Relaxed structures from a DFT study of interstitial H in amorphous Ga-Zn oxide (Ga:Zn = 1:5)

They can include metastable forms and reference structures, such as a clean host or a free molecule. Learned potentials proposed many of the starting structures, and made any amorphous part.

A periodic cell (Ga12O78Zn60), relaxed in r2SCAN:
150
Lattice="12.244 0 0 0 12.244 0 0 0 12.244" pbc="T T T"
Zn 10.908 1.903 0.21
Ga 1.029 3.408 0.217
O 7.596 10.318 0.206
O 4.972 12.152 0.186
O 10.285 9.638 0.285
Zn 7.718 2.366 0.389
Ga 3.719 8.275 0.398
Zn 5.703 10.303 0.397
O 0.93 5.171 0.675
Ga 8.697 8.903 0.692
O 1.582 12.204 0.704
Zn 2.785 5.678 1.126
Zn 5.93 4.343 1.172
O 9.413 2.403 1.257
Zn 11.533 6.225 1.299
Zn 11.036 11.167 1.361
O 9.72 5.603 1.487
O 5.09 8.89 1.637
O 0.341 2.504 1.685
Zn 2.123 10.562 1.664
O 4.164 4.625 1.787
O 0.249 9.978 1.823
O 2.768 7.452 1.874
Zn 5.247 0.815 2.019
O 3.36 1.468 2.048
O 6.414 2.468 2.007
Ga 1.502 1.09 2.1
O 9.531 11.844 2.362
O 6.524 5.943 2.479
O 8.128 8.905 2.482
Zn 6.435 7.852 2.639
Ga 9.387 1.376 2.77
Zn 3.579 3.119 2.923
Zn 8.456 5.579 2.883
Zn 7.909 10.949 2.89
O 6.007 11.462 2.866
O 12.123 6.93 3.019
Zn 12.009 8.933 3.29
Zn 4.828 9.904 3.304
O 3.055 10.606 3.426
Zn 0.038 3.43 3.502
Zn 4.915 5.443 3.484
Zn 1.872 7.163 3.491
O 1.108 0.518 3.757
O 10.753 2.107 3.781
O 1.93 3.778 3.852
O 8.009 1.441 4.044
Ga 6.766 2.857 3.958
Zn 9.008 8.563 4.14
O 5.049 3.582 4.184
O 8 4.234 4.309
Zn 10.854 6.434 4.409
Zn 2.797 0.132 4.539
O 8.871 6.703 4.505
O 5.926 8.623 4.461
O 3.436 6.222 4.573
O 4.521 0.939 4.712
O 10.713 9.128 4.663
Zn 11.848 0.898 4.841
O 11.236 4.551 4.767
O 1.142 8.47 4.799
Zn 6.052 11.947 4.806
Zn 9.681 3.384 4.887
O 7.91 11.077 4.921
Zn 2.429 9.835 5.108
Ga 2.56 4.731 5.261
Zn 4.755 7.496 5.577
Zn 8.808 0.498 5.696
Zn 7.637 5.645 5.699
Zn 6.983 9.62 5.944
Ga 4.694 2.24 6.014
O 10.653 12.143 5.984
O 6.489 2.63 6.084
Zn 10.115 10.323 6.107
O 2.078 11.441 6.242
Ga 0.113 8.383 6.318
O 3.598 8.839 6.296
O 0.373 1.794 6.431
O 11.268 6.891 6.377
O 9.397 2.433 6.539
O 3.56 3.65 6.473
O 5.861 6.168 6.549
O 5.563 10.895 6.474
Zn 11.63 4.913 6.655
O 1.357 4.969 6.668
O 8.687 9.156 6.841
Zn 1.697 2.923 7.131
Zn 0.299 11.899 7.117
O 11.821 9.944 7.183
Zn 3.721 11.224 7.226
Zn 9.648 7.464 7.298
Ga 7.756 2.502 7.39
O 4.385 1.006 7.49
O 8.456 5.963 7.487
O 7.843 0.64 7.649
Zn 11.037 2.033 7.599
Zn 4.576 5.08 7.561
Zn 6.042 12.234 7.783
O 1.156 7.98 7.947
Ga 2.982 8.482 7.961
O 10.988 3.974 8.208
Zn 1.664 6.059 8.244
Zn 6.827 6.828 8.241
O 3.556 6.78 8.383
O 11.815 0.562 8.794
Zn 9.153 4.698 8.83
O 2.076 2.575 8.925
O 7.691 3.433 8.923
Zn 8.665 9.482 8.894
O 3.48 9.999 8.905
O 6.904 8.659 9.025
Zn 11.939 9.077 8.973
O 10.22 8.168 9.1
Zn 3.744 1.548 9.233
O 4.393 4.414 9.347
Zn 8.207 0.206 9.462
Zn 5.358 9.774 9.601
O 6.155 11.566 9.631
O 9.367 11.007 9.825
Zn 0.929 1.383 9.942
O 1.174 5.228 9.895
Zn 11.65 4.337 10.015
O 6.315 6.097 9.983
Zn 6.187 3.879 10.142
Zn 4.396 6.279 10.149
Zn 2.734 3.913 10.165
Zn 11.24 11.563 10.201
O 2.575 0.291 10.307
O 5.212 2.082 10.4
O 0.348 10.126 10.425
O 9.957 5.261 10.539
Zn 2.3 10.648 10.577
Zn 10.218 7.226 10.776
Zn 6.79 7.753 10.894
Ga 5.949 0.56 11.009
O 12.08 2.756 11.141
O 7.772 0.889 11.319
Zn 1.259 6.514 11.337
O 5.158 8.794 11.306
O 3.212 6.712 11.595
O 2.656 2.94 11.842
O 8.438 7.428 11.841
Zn 8.967 11.501 11.849
O 11.874 7.348 11.857
O 10.771 0.065 11.975
O 7.151 4.135 11.964
Zn 3.131 0.968 12.115
Zn 8.721 5.306 12.108
Zn 0.018 9.233 12.194
O 2.521 9.614 12.219

A periodic cell (Ga12O78Zn60), relaxed in r2SCAN:
150
Lattice="12.244 0 0 0 12.244 0 0 0 12.244" pbc="T T T"
O 7.592 10.396 0.087
Zn 10.767 1.924 0.19
O 10.32 9.571 0.173
O 4.854 12.18 0.19
Ga 0.996 3.361 0.294
Zn 5.688 10.338 0.346
Ga 3.702 8.262 0.417
Zn 7.682 2.47 0.478
Ga 8.674 8.991 0.593
O 0.916 5.134 0.723
O 1.574 0.009 0.772
Zn 5.816 4.449 1.143
Zn 2.745 5.678 1.212
Zn 11.532 6.227 1.315
Zn 10.861 11.13 1.279
O 9.393 2.479 1.366
O 9.704 5.657 1.511
O 5.068 8.933 1.621
Zn 2.08 10.577 1.682
O 0.288 2.504 1.782
O 0.184 10.044 1.807
O 4.101 4.6 1.899
O 2.767 7.465 1.928
Zn 5.139 0.797 1.994
O 6.279 2.496 1.961
Ga 1.404 1.07 2.215
O 8.069 8.943 2.377
O 3.267 1.368 2.455
O 6.47 5.962 2.502
O 9.522 11.857 2.46
Zn 6.396 7.873 2.616
Ga 9.386 1.388 2.825
Zn 7.838 10.976 2.779
Zn 8.417 5.617 2.88
O 5.944 11.471 2.854
O 12.12 6.954 3.037
Zn 3.555 3.12 3.069
Zn 12.005 8.963 3.267
Zn 4.78 9.889 3.298
O 3.03 10.642 3.435
Zn 1.864 7.179 3.548
Zn 12.231 3.441 3.576
Zn 4.907 5.45 3.57
Ga 6.727 2.922 3.74
O 0.992 0.454 3.871
O 10.689 2.088 3.936
O 1.878 3.798 3.929
O 7.906 1.499 4.049
Zn 8.948 8.6 4.033
O 5.101 3.585 4.29
O 7.952 4.24 4.291
Zn 2.846 0.228 4.442
Zn 10.809 6.474 4.39
O 8.827 6.746 4.497
O 5.869 8.6 4.464
O 10.635 9.206 4.549
O 3.409 6.215 4.636
O 11.191 4.589 4.814
O 1.122 8.544 4.796
O 7.87 10.974 4.819
Zn 6.004 11.812 4.831
O 4.628 0.919 4.852
Zn 11.745 0.848 4.983
Zn 9.615 3.437 4.959
Zn 2.402 9.925 5.137
Ga 2.559 4.72 5.338
Zn 8.556 0.453 5.573
Zn 7.616 5.655 5.708
Zn 4.706 7.494 5.659
Zn 6.98 9.537 5.93
Zn 10.114 10.28 6.038
Ga 4.75 2.144 6.197
O 10.362 12.196 6.181
O 11.23 6.99 6.34
Ga 0.157 8.413 6.346
O 3.557 8.883 6.313
O 2.162 11.523 6.282
O 0.342 1.727 6.546
O 3.49 3.51 6.468
O 5.854 6.16 6.551
O 5.672 10.854 6.578
O 9.349 2.678 6.695
O 1.359 4.967 6.738
Zn 11.646 5.067 6.677
O 6.218 3.108 6.792
O 8.678 9.177 6.86
O 11.851 10.027 7.145
Zn 1.7 2.917 7.178
Zn 3.823 11.231 7.243
Zn 0.482 11.948 7.228
Zn 9.61 7.481 7.318
O 7.9 0.663 7.502
Zn 4.974 4.639 7.491
O 8.44 5.968 7.51
O 4.5 0.89 7.62
Zn 11.069 2.33 7.583
Ga 7.754 2.546 7.627
O 1.119 7.972 7.957
Ga 2.937 8.525 7.986
Zn 6.238 12.098 7.995
Zn 9.707 0.02 8.119
Zn 6.771 6.821 8.245
O 11.058 4.152 8.274
Zn 1.805 6.021 8.309
O 3.556 6.893 8.467
O 11.635 0.535 8.808
Zn 9.166 4.773 8.905
Zn 11.903 9.075 8.947
Zn 8.584 9.486 8.909
O 3.425 10.033 8.925
O 2.021 2.513 8.974
O 6.852 8.65 9.033
O 10.186 8.198 9.113
O 7.833 3.411 9.203
Zn 3.68 1.427 9.269
O 4.391 4.41 9.313
Zn 5.284 9.736 9.628
O 9.399 11.091 9.597
O 5.99 11.511 9.774
O 1.257 5.178 9.949
Zn 0.801 1.401 9.992
O 6.313 6.071 9.99
Zn 11.685 4.425 10.11
Zn 4.38 6.256 10.117
Zn 2.802 3.812 10.211
Zn 6.184 3.861 10.199
O 2.406 0.247 10.297
O 5.1 2.105 10.441
O 0.351 10.075 10.418
Zn 11.257 11.452 10.368
O 9.995 5.331 10.607
Zn 2.295 10.59 10.565
Zn 10.244 7.305 10.826
Zn 6.741 7.731 10.898
Ga 5.935 0.612 11.023
O 12.028 2.758 11.197
O 5.115 8.771 11.329
Zn 1.311 6.473 11.372
Zn 8.716 11.702 11.418
O 7.619 1.008 11.549
O 3.256 6.653 11.667
O 8.41 7.465 11.815
O 10.604 0.09 11.949
O 2.62 2.864 11.919
O 11.931 7.323 11.874
O 7.11 4.236 12.041
Zn 3.064 0.901 12.072
Zn 8.698 5.384 12.122
Zn 0.1 9.191 12.237
O 2.453 9.579 12.242

A periodic cell (Ga12HO78Zn60, charge +1), relaxed in r2SCAN:
151
Lattice="12.244 0 0 0 12.244 0 0 0 12.244" pbc="T T T"
Zn 0.102 9.175 0.012
O 2.442 9.554 0.009
O 10.333 9.592 0.144
O 7.603 10.468 0.126
Zn 10.773 1.941 0.223
O 4.827 12.161 0.171
Ga 1.006 3.365 0.314
Ga 3.71 8.258 0.432
Zn 5.692 10.334 0.394
Zn 7.667 2.472 0.472
Ga 8.69 9.033 0.586
O 0.939 5.135 0.742
O 1.567 -0.001 0.772
Zn 5.848 4.476 1.175
Zn 2.766 5.67 1.236
Zn 11.567 6.235 1.336
Zn 10.874 11.147 1.262
O 9.365 2.473 1.366
O 9.743 5.666 1.562
O 5.081 8.908 1.631
Zn 2.08 10.572 1.688
O 0.284 2.498 1.79
O 0.181 10.047 1.812
O 6.275 2.506 1.947
O 4.12 4.59 1.916
O 2.779 7.458 1.937
Zn 5.108 0.794 1.982
Ga 1.405 1.061 2.217
O 8.081 8.939 2.362
O 9.53 11.857 2.447
O 3.262 1.364 2.456
O 6.484 5.947 2.524
Zn 6.42 7.859 2.618
Zn 7.835 10.98 2.722
Ga 9.385 1.382 2.829
O 5.934 11.46 2.806
Zn 8.432 5.614 2.908
Zn 3.557 3.11 3.075
O 12.139 6.957 3.052
Zn 12.022 8.964 3.274
Zn 4.783 9.869 3.302
O 3.039 10.631 3.439
Zn 12.242 3.441 3.582
Zn 4.92 5.436 3.593
Zn 1.873 7.164 3.553
Ga 6.731 2.911 3.732
O 0.998 0.44 3.872
O 10.688 2.083 3.935
O 7.899 1.486 4.048
O 1.894 3.778 3.957
Zn 8.957 8.619 4.024
O 5.107 3.56 4.318
O 7.949 4.23 4.303
Zn 2.854 0.222 4.448
Zn 10.803 6.488 4.386
O 8.819 6.762 4.51
O 5.872 8.582 4.458
O 3.423 6.209 4.645
O 10.655 9.178 4.563
O 4.645 0.926 4.822
O 11.183 4.594 4.789
O 1.14 8.524 4.807
O 7.871 10.95 4.764
Zn 6.014 11.815 4.783
Zn 11.746 0.837 4.975
Zn 9.618 3.425 4.955
Zn 2.398 9.91 5.132
Ga 2.584 4.714 5.354
Zn 8.548 0.403 5.548
Zn 7.615 5.649 5.714
Zn 4.714 7.483 5.651
Zn 7.004 9.521 5.892
Zn 10.145 10.276 6.036
Ga 4.759 2.164 6.163
O 10.355 12.193 6.17
O 11.235 6.978 6.345
Ga 0.164 8.397 6.345
O 3.577 8.878 6.344
O 2.178 11.506 6.28
O 0.35 1.7 6.543
O 3.511 3.531 6.525
O 5.706 10.84 6.532
Zn 11.641 5.05 6.641
O 5.849 6.15 6.575
O 9.378 2.736 6.724
O 1.35 4.947 6.723
O 6.21 3.105 6.848
O 8.688 9.191 6.849
O 11.875 10.017 7.144
Zn 1.678 2.925 7.162
Zn 3.861 11.094 7.156
Zn 0.492 11.937 7.226
Zn 9.616 7.496 7.299
O 7.902 0.68 7.475
O 4.488 0.846 7.547
O 8.437 5.988 7.513
Zn 11.086 2.317 7.593
Ga 7.776 2.557 7.619
Zn 4.992 4.621 7.567
Zn 6.233 12.106 7.94
O 1.122 7.935 7.964
Ga 2.95 8.436 7.999
Zn 9.701 0.034 8.113
Zn 6.784 6.94 8.172
O 11.13 4.154 8.279
Zn 1.727 5.991 8.304
O 3.544 6.764 8.449
O 11.602 0.536 8.797
Zn 9.275 4.794 8.83
Zn 11.903 9.063 8.935
Zn 8.595 9.524 8.887
O 3.404 9.964 8.932
Zn 3.382 1.105 9.039
O 1.972 2.498 8.97
O 6.856 8.71 9.015
O 10.174 8.214 9.1
O 7.929 3.43 9.199
O 4.59 4.252 9.487
Zn 5.256 9.734 9.622
O 9.373 11.126 9.605
O 5.987 11.495 9.715
O 6.287 6.231 9.941
Zn 0.697 1.427 10.013
O 1.294 5.158 9.976
H 4.914 2.709 10.056
Zn 11.699 4.443 10.138
Zn 4.352 6.226 10.137
Zn 2.792 3.772 10.195
Zn 6.576 4.334 10.19
O 2.238 0.17 10.281
O 4.72 1.801 10.39
O 0.313 10.04 10.426
Zn 11.229 11.423 10.378
O 10.006 5.358 10.593
Zn 2.251 10.511 10.557
Zn 10.258 7.34 10.816
Zn 6.775 7.84 10.901
Ga 5.899 0.521 11.002
O 12.015 2.783 11.223
O 5.122 8.804 11.34
O 7.543 1.094 11.44
Zn 1.326 6.469 11.395
Zn 8.692 11.781 11.407
O 3.273 6.647 11.68
O 8.423 7.499 11.816
O 10.579 0.119 11.937
O 2.612 2.849 11.917
O 11.937 7.31 11.879
Zn 3.013 0.882 12.011
O 7.17 4.306 12.075
Zn 8.793 5.431 12.167

A periodic cell (Ga12HO78Zn60, charge +1), relaxed in HSE06:
151
Lattice="12.244 0 0 0 12.244 0 0 0 12.244" pbc="T T T"
Zn 0.085 9.177 0.007
O 2.445 9.554 0.012
O 7.589 10.442 0.068
Zn 10.77 1.929 0.21
O 10.322 9.591 0.155
O 4.835 12.168 0.175
Ga 1.001 3.365 0.313
Ga 3.705 8.258 0.431
Zn 5.689 10.329 0.378
Zn 7.671 2.471 0.472
Ga 8.677 9.04 0.576
O 0.944 5.133 0.734
O 1.566 0.009 0.788
Zn 5.862 4.469 1.192
Zn 2.78 5.666 1.213
Zn 11.569 6.234 1.329
Zn 10.857 11.142 1.269
O 9.369 2.463 1.359
O 9.745 5.657 1.563
O 5.077 8.916 1.622
Zn 2.065 10.575 1.686
O 0.3 2.506 1.793
O 0.171 10.044 1.808
O 4.122 4.581 1.907
O 2.801 7.444 1.939
Zn 5.117 0.793 1.986
O 6.29 2.509 1.958
Ga 1.42 1.075 2.223
O 3.273 1.37 2.45
O 8.074 8.957 2.354
O 9.515 11.869 2.446
O 6.483 5.958 2.523
Zn 6.41 7.872 2.619
Ga 9.38 1.389 2.827
Zn 7.84 10.983 2.781
O 5.938 11.468 2.83
Zn 8.427 5.606 2.905
O 12.147 6.953 3.047
Zn 3.565 3.11 3.082
Zn 12.032 8.955 3.272
Zn 4.783 9.88 3.288
O 3.035 10.627 3.443
Zn 1.881 7.161 3.548
Zn 0.008 3.441 3.583
Zn 4.91 5.431 3.576
Ga 6.733 2.92 3.743
O 1.002 0.456 3.869
O 10.684 2.083 3.928
O 1.904 3.775 3.97
Zn 8.981 8.58 3.98
O 7.908 1.505 4.056
O 5.115 3.572 4.314
O 7.95 4.232 4.31
Zn 10.825 6.47 4.386
Zn 2.848 0.21 4.452
O 8.839 6.748 4.498
O 5.875 8.589 4.46
O 10.647 9.19 4.535
O 3.426 6.203 4.648
O 4.631 0.939 4.839
O 11.19 4.582 4.797
O 1.141 8.521 4.805
O 7.869 10.994 4.803
Zn 6.009 11.838 4.8
Zn 11.747 0.851 4.969
Zn 9.62 3.421 4.955
Zn 2.4 9.904 5.134
Ga 2.598 4.709 5.358
Zn 8.572 0.445 5.571
Zn 4.716 7.484 5.649
Zn 7.62 5.662 5.713
Zn 7.002 9.549 5.894
Zn 10.138 10.271 6.013
Ga 4.747 2.149 6.191
O 10.37 12.184 6.184
O 11.248 6.981 6.336
Ga 0.173 8.395 6.341
O 3.575 8.872 6.346
O 2.168 11.495 6.282
O 0.351 1.697 6.544
O 3.515 3.527 6.527
O 5.69 10.848 6.537
Zn 11.658 5.054 6.639
O 5.854 6.153 6.58
O 9.368 2.704 6.715
O 1.363 4.942 6.724
O 8.688 9.187 6.84
O 6.203 3.085 6.856
O 11.869 10.003 7.133
Zn 1.679 2.923 7.163
Zn 3.846 11.095 7.167
Zn 0.47 11.93 7.218
Zn 9.627 7.501 7.287
O 7.896 0.684 7.497
O 8.447 5.996 7.507
O 4.47 0.838 7.561
Zn 11.085 2.311 7.59
Ga 7.773 2.555 7.624
Zn 5 4.611 7.566
Zn 6.225 12.106 7.944
O 1.128 7.938 7.955
Ga 2.951 8.438 7.996
Zn 9.694 0.027 8.119
Zn 6.794 6.933 8.178
O 11.125 4.148 8.267
Zn 1.736 5.996 8.3
O 3.541 6.774 8.452
O 11.592 0.544 8.805
Zn 9.276 4.796 8.827
Zn 11.907 9.056 8.925
Zn 8.606 9.506 8.879
O 3.402 9.956 8.933
O 1.973 2.496 8.968
O 6.858 8.709 9.015
Zn 3.389 1.115 9.069
O 10.182 8.204 9.095
O 7.923 3.444 9.186
O 4.588 4.253 9.494
Zn 5.26 9.734 9.629
O 9.368 11.114 9.599
O 5.955 11.508 9.718
O 6.288 6.229 9.942
Zn 0.702 1.427 10.011
O 1.286 5.161 9.966
H 4.904 2.726 10.065
Zn 11.695 4.435 10.126
Zn 4.354 6.234 10.131
Zn 2.782 3.773 10.195
Zn 6.574 4.334 10.201
O 2.236 0.169 10.294
O 4.729 1.819 10.399
O 0.304 10.038 10.419
Zn 11.213 11.416 10.377
O 10.008 5.357 10.587
Zn 2.24 10.507 10.556
Zn 10.254 7.336 10.816
Zn 6.778 7.84 10.893
Ga 5.894 0.528 11.006
O 12.014 2.785 11.225
O 5.115 8.793 11.338
O 7.537 1.093 11.439
Zn 1.321 6.459 11.393
Zn 8.683 11.779 11.397
O 3.269 6.651 11.675
O 8.422 7.5 11.819
O 10.571 0.11 11.936
O 2.599 2.848 11.913
O 11.936 7.311 11.876
Zn 3.008 0.881 12.023
O 7.174 4.303 12.078
Zn 8.799 5.432 12.166

A periodic cell (Ga12O78Zn60), relaxed in HSE06:
150
Lattice="12.244 0 0 0 12.244 0 0 0 12.244" pbc="T T T"
O 2.458 9.58 0.002
O 7.585 10.382 0.054
Zn 10.763 1.915 0.178
O 10.312 9.569 0.188
O 4.861 12.186 0.196
Ga 0.992 3.365 0.294
Zn 5.686 10.333 0.333
Ga 3.7 8.264 0.417
Zn 7.682 2.468 0.477
Ga 8.664 8.998 0.589
O 0.923 5.134 0.718
O 1.577 0.02 0.785
Zn 5.833 4.445 1.161
Zn 2.761 5.678 1.193
Zn 11.531 6.228 1.311
Zn 10.847 11.128 1.285
O 9.394 2.465 1.359
O 9.705 5.644 1.511
O 5.068 8.937 1.615
Zn 2.068 10.581 1.68
O 0.303 2.514 1.785
O 0.178 10.043 1.805
O 4.104 4.593 1.892
O 2.791 7.454 1.933
Zn 5.144 0.797 1.998
O 6.293 2.499 1.974
Ga 1.416 1.085 2.218
O 8.066 8.954 2.372
O 3.275 1.375 2.451
O 6.47 5.97 2.504
O 9.514 11.867 2.466
Zn 6.392 7.883 2.619
Ga 9.38 1.394 2.825
Zn 7.84 10.98 2.815
Zn 8.415 5.611 2.88
O 5.945 11.477 2.873
O 12.125 6.951 3.035
Zn 3.558 3.123 3.074
Zn 12.012 8.956 3.267
Zn 4.782 9.894 3.285
O 3.03 10.639 3.441
Zn 1.868 7.176 3.542
Zn 12.237 3.446 3.576
Zn 4.899 5.445 3.557
Ga 6.729 2.928 3.751
O 0.996 0.469 3.866
O 10.685 2.089 3.93
O 1.884 3.798 3.941
Zn 8.96 8.578 4.008
O 7.913 1.514 4.059
O 5.107 3.593 4.287
O 7.952 4.241 4.298
Zn 2.843 0.217 4.442
Zn 10.824 6.463 4.394
O 8.84 6.739 4.487
O 5.873 8.603 4.466
O 10.629 9.21 4.529
O 3.411 6.209 4.64
O 11.192 4.581 4.82
O 1.122 8.54 4.796
O 7.871 11.001 4.842
Zn 6.001 11.83 4.842
O 4.617 0.929 4.863
Zn 11.748 0.862 4.977
Zn 9.614 3.43 4.96
Zn 2.402 9.918 5.139
Ga 2.568 4.717 5.342
Zn 8.576 0.474 5.587
Zn 7.619 5.667 5.709
Zn 4.706 7.494 5.657
Zn 6.979 9.56 5.936
Zn 10.118 10.274 6.022
Ga 4.741 2.136 6.212
O 10.377 12.188 6.192
O 11.242 6.991 6.338
Ga 0.165 8.409 6.344
O 3.557 8.879 6.315
O 2.154 11.513 6.283
O 0.345 1.722 6.548
O 3.493 3.508 6.467
O 5.857 6.163 6.557
O 5.664 10.862 6.581
O 9.345 2.654 6.692
O 1.369 4.962 6.738
Zn 11.658 5.066 6.674
O 6.212 3.092 6.794
O 8.682 9.175 6.853
O 11.85 10.013 7.138
Zn 1.703 2.916 7.181
Zn 3.812 11.229 7.247
Zn 0.466 11.944 7.225
Zn 9.62 7.484 7.312
O 7.894 0.666 7.513
Zn 4.979 4.63 7.491
O 8.447 5.975 7.507
O 4.487 0.886 7.625
Zn 11.071 2.322 7.583
Ga 7.75 2.542 7.625
O 1.126 7.974 7.95
Ga 2.939 8.525 7.982
Zn 6.229 12.103 7.997
Zn 9.699 0.015 8.123
Zn 6.777 6.82 8.249
O 11.058 4.144 8.265
Zn 1.81 6.024 8.306
O 3.552 6.898 8.467
O 11.627 0.543 8.816
Zn 9.167 4.769 8.898
Zn 11.909 9.067 8.938
Zn 8.595 9.473 8.901
O 3.422 10.024 8.925
O 2.024 2.511 8.974
O 6.855 8.653 9.03
O 10.193 8.193 9.111
O 7.827 3.416 9.188
Zn 3.677 1.418 9.277
O 4.392 4.416 9.317
Zn 5.286 9.737 9.632
O 9.394 11.086 9.592
O 5.966 11.52 9.776
O 1.249 5.183 9.942
Zn 0.805 1.408 9.993
O 6.312 6.078 9.991
Zn 11.681 4.421 10.101
Zn 4.38 6.264 10.11
Zn 2.797 3.814 10.208
Zn 6.184 3.859 10.203
O 2.398 0.244 10.306
O 5.09 2.103 10.448
O 0.34 10.072 10.414
Zn 11.241 11.446 10.367
O 9.993 5.332 10.599
Zn 2.285 10.585 10.564
Zn 10.238 7.302 10.827
Zn 6.745 7.735 10.89
Ga 5.928 0.615 11.025
O 12.025 2.764 11.203
O 5.113 8.767 11.327
Zn 1.306 6.466 11.371
Zn 8.706 11.706 11.409
O 7.61 1.012 11.54
O 3.253 6.661 11.664
O 8.41 7.47 11.821
O 10.598 0.083 11.949
O 2.608 2.865 11.915
O 11.929 7.325 11.872
O 7.111 4.234 12.042
Zn 3.061 0.902 12.075
Zn 8.703 5.382 12.118
Zn 0.084 9.192 12.236

A periodic cell (Ga12O78Zn60), relaxed in r2SCAN:
150
Lattice="12.244 0 0 0 12.244 0 0 0 12.244" pbc="T T T"
Zn 0.128 9.183 0.023
O 7.611 10.367 0.035
Zn 10.71 1.919 0.173
O 10.356 9.54 0.23
Ga 0.919 3.387 0.311
O 4.872 12.046 0.263
Ga 3.695 8.236 0.432
Zn 5.718 10.275 0.371
Zn 7.628 2.437 0.468
Ga 8.696 8.993 0.603
O 1.684 0.055 0.727
O 0.877 5.153 0.76
Zn 5.819 4.447 1.162
Zn 2.727 5.641 1.215
Zn 11.527 6.262 1.326
Zn 10.852 11.139 1.272
O 9.341 2.465 1.354
O 9.715 5.646 1.535
O 5.07 8.89 1.638
Zn 2.123 10.619 1.653
O 0.263 2.488 1.794
O 0.217 10.108 1.811
O 4.106 4.604 1.918
O 2.763 7.433 1.93
Zn 5.108 0.749 2
O 6.255 2.486 1.962
Ga 1.431 1.078 2.185
O 8.067 8.95 2.38
O 3.279 1.358 2.536
O 6.478 5.945 2.513
O 9.52 11.862 2.462
Zn 6.411 7.855 2.631
Ga 9.377 1.392 2.828
Zn 7.851 10.976 2.816
Zn 8.421 5.603 2.895
O 5.96 11.456 2.894
O 12.113 7 3.038
Zn 3.558 3.127 3.08
Zn 12.023 9.013 3.261
Zn 4.794 9.878 3.302
O 3.049 10.643 3.429
Zn 1.858 7.189 3.549
Zn 12.235 3.434 3.577
Zn 4.906 5.456 3.583
Ga 6.714 2.912 3.74
O 0.995 0.446 3.839
O 10.676 2.09 3.941
O 1.88 3.803 3.943
Zn 8.964 8.593 4.026
O 7.896 1.494 4.05
O 5.103 3.589 4.313
O 7.944 4.229 4.299
Zn 2.864 0.246 4.42
Zn 10.813 6.489 4.382
O 8.825 6.745 4.503
O 5.88 8.587 4.473
O 10.645 9.21 4.545
O 3.411 6.22 4.649
O 11.189 4.598 4.797
O 1.13 8.557 4.799
O 7.898 10.972 4.844
O 4.656 0.925 4.87
Zn 6.019 11.813 4.854
Zn 11.763 0.846 4.964
Zn 9.615 3.441 4.96
Zn 2.403 9.94 5.128
Ga 2.569 4.72 5.351
Zn 8.566 0.468 5.575
Zn 7.609 5.646 5.711
Zn 4.702 7.496 5.662
Zn 6.996 9.522 5.925
Zn 10.112 10.29 6.028
Ga 4.757 2.156 6.206
O 10.371 12.205 6.169
O 11.237 6.992 6.333
Ga 0.161 8.418 6.344
O 3.558 8.891 6.325
O 2.173 11.533 6.279
O 0.352 1.726 6.538
O 3.499 3.524 6.506
O 5.852 6.163 6.563
O 5.69 10.833 6.584
O 9.349 2.695 6.704
O 1.356 4.966 6.738
Zn 11.647 5.066 6.655
O 6.218 3.119 6.824
O 8.689 9.168 6.856
O 11.854 10.028 7.146
Zn 1.686 2.935 7.197
Zn 3.838 11.173 7.214
Zn 0.487 11.953 7.23
Zn 9.619 7.477 7.31
O 7.899 0.674 7.504
Zn 4.978 4.642 7.526
O 8.438 5.968 7.509
O 4.515 0.869 7.608
Zn 11.072 2.322 7.577
Ga 7.757 2.553 7.638
O 1.117 7.954 7.958
Ga 2.936 8.488 7.99
Zn 6.249 12.083 7.997
Zn 9.705 0.026 8.111
Zn 6.781 6.878 8.213
O 11.079 4.154 8.263
Zn 1.778 5.997 8.329
O 3.555 6.839 8.451
O 11.591 0.551 8.793
Zn 9.21 4.781 8.879
Zn 11.899 9.064 8.942
Zn 8.589 9.492 8.897
O 3.411 9.998 8.934
O 1.988 2.535 8.999
O 6.851 8.677 9.027
O 10.178 8.192 9.108
Zn 3.523 1.256 9.167
O 7.866 3.419 9.218
O 4.517 4.358 9.395
Zn 5.26 9.723 9.642
O 9.383 11.097 9.588
O 5.989 11.485 9.767
Zn 0.722 1.433 9.999
O 1.284 5.152 9.969
O 6.323 6.152 9.974
Zn 11.706 4.44 10.101
Zn 4.371 6.266 10.126
O 2.232 0.188 10.236
Zn 6.346 4.131 10.195
Zn 2.919 3.718 10.261
O 0.309 10.051 10.43
Zn 11.236 11.441 10.368
O 10.004 5.333 10.603
Zn 2.251 10.558 10.573
O 4.625 1.841 10.671
Zn 10.258 7.311 10.825
Zn 6.779 7.785 10.907
Ga 5.823 0.543 11.047
O 11.97 2.768 11.205
O 5.109 8.739 11.333
Zn 1.31 6.452 11.38
Zn 8.645 11.742 11.367
O 7.518 1.047 11.456
O 3.257 6.63 11.676
O 8.431 7.461 11.827
O 10.544 0.086 11.932
Zn 3.112 0.989 11.934
O 11.939 7.325 11.87
O 2.56 2.942 11.996
O 7.12 4.255 12.053
Zn 8.736 5.386 12.14
O 2.432 9.541 12.243
